Relaxed surfaces of Sr3Ta4O12 (Im-3m)

Miller indices refer to the conventional cell with roughly a = 7.8 Å. A slab's termination, or an adsorbate's site, needn't be the most stable one. Unless it was free, the lattice is the bulk crystal's, which may come from another functional.

A (100) slab with H added as an adsorbate (HO24Sr6Ta8), relaxed in r2SCAN with the first 19 atoms held:
39
Lattice="7.9897 0 0 0 7.9897 0 0 0 21.439" pbc="T T F"
O 2.133 2.133 6.532
O 5.856 2.133 6.532
O 2.133 5.856 6.532
O 5.856 5.856 6.532
Sr 3.995 0 6.592
Sr 0 3.995 6.592
Sr 3.995 3.995 6.689
Ta 1.997 1.997 8.447
O 3.995 1.951 8.401
Ta 5.992 1.997 8.447
O 1.951 3.995 8.401
O 6.039 3.995 8.401
Ta 1.997 5.992 8.447
O 3.995 6.039 8.401
Ta 5.992 5.992 8.447
O 2.044 0 8.494
O 5.945 0 8.494
O 0 2.044 8.494
O 0 5.945 8.494
O 1.935 1.934 10.486
O 6.006 1.977 10.501
O 1.978 6.004 10.502
O 6.024 6.024 10.495
Sr 0.053 0.054 10.592
Sr 3.953 0.091 10.58
Sr 0.089 3.953 10.583
O 6.015 0.015 12.427
Ta 5.989 2.045 12.388
O 7.978 2.009 12.44
O 0.015 6.017 12.428
Ta 2.045 5.989 12.388
Ta 5.984 5.985 12.373
O 2.011 7.979 12.438
O 6.063 4.015 12.524
O 4.014 6.062 12.524
Ta 2.049 2.049 12.612
O 4.014 1.961 12.569
O 1.959 4.013 12.571
H 1.889 1.883 14.404

A (100) slab with CH3 added as an adsorbate (CH3O24Sr6Ta8), relaxed in r2SCAN with the first 19 atoms held:
42
Lattice="7.9897 0 0 0 7.9897 0 0 0 21.439" pbc="T T F"
O 2.133 2.133 6.532
O 5.856 2.133 6.532
O 2.133 5.856 6.532
O 5.856 5.856 6.532
Sr 3.995 0 6.592
Sr 0 3.995 6.592
Sr 3.995 3.995 6.689
Ta 1.997 1.997 8.447
O 3.995 1.951 8.401
Ta 5.992 1.997 8.447
O 1.951 3.995 8.401
O 6.039 3.995 8.401
Ta 1.997 5.992 8.447
O 3.995 6.039 8.401
Ta 5.992 5.992 8.447
O 2.044 0 8.494
O 5.945 0 8.494
O 0 2.044 8.494
O 0 5.945 8.494
O 1.933 1.932 10.493
O 6.006 1.979 10.501
O 1.978 6.003 10.501
O 6.026 6.027 10.495
Sr 0.054 0.057 10.593
Sr 3.951 0.094 10.584
Sr 0.091 3.951 10.583
O 6.017 0.019 12.432
Ta 5.984 2.05 12.385
O 7.974 2.018 12.441
O 0.017 6.017 12.432
Ta 2.047 5.986 12.384
Ta 5.986 5.988 12.374
O 2.014 7.974 12.436
O 6.061 4.018 12.527
O 4.016 6.063 12.527
Ta 2.043 2.045 12.631
O 4.015 1.967 12.571
O 1.964 4.016 12.575
C 1.843 1.803 14.8
H 1.011 1.134 15.043
H 2.744 1.371 15.247
H 1.65 2.754 15.308
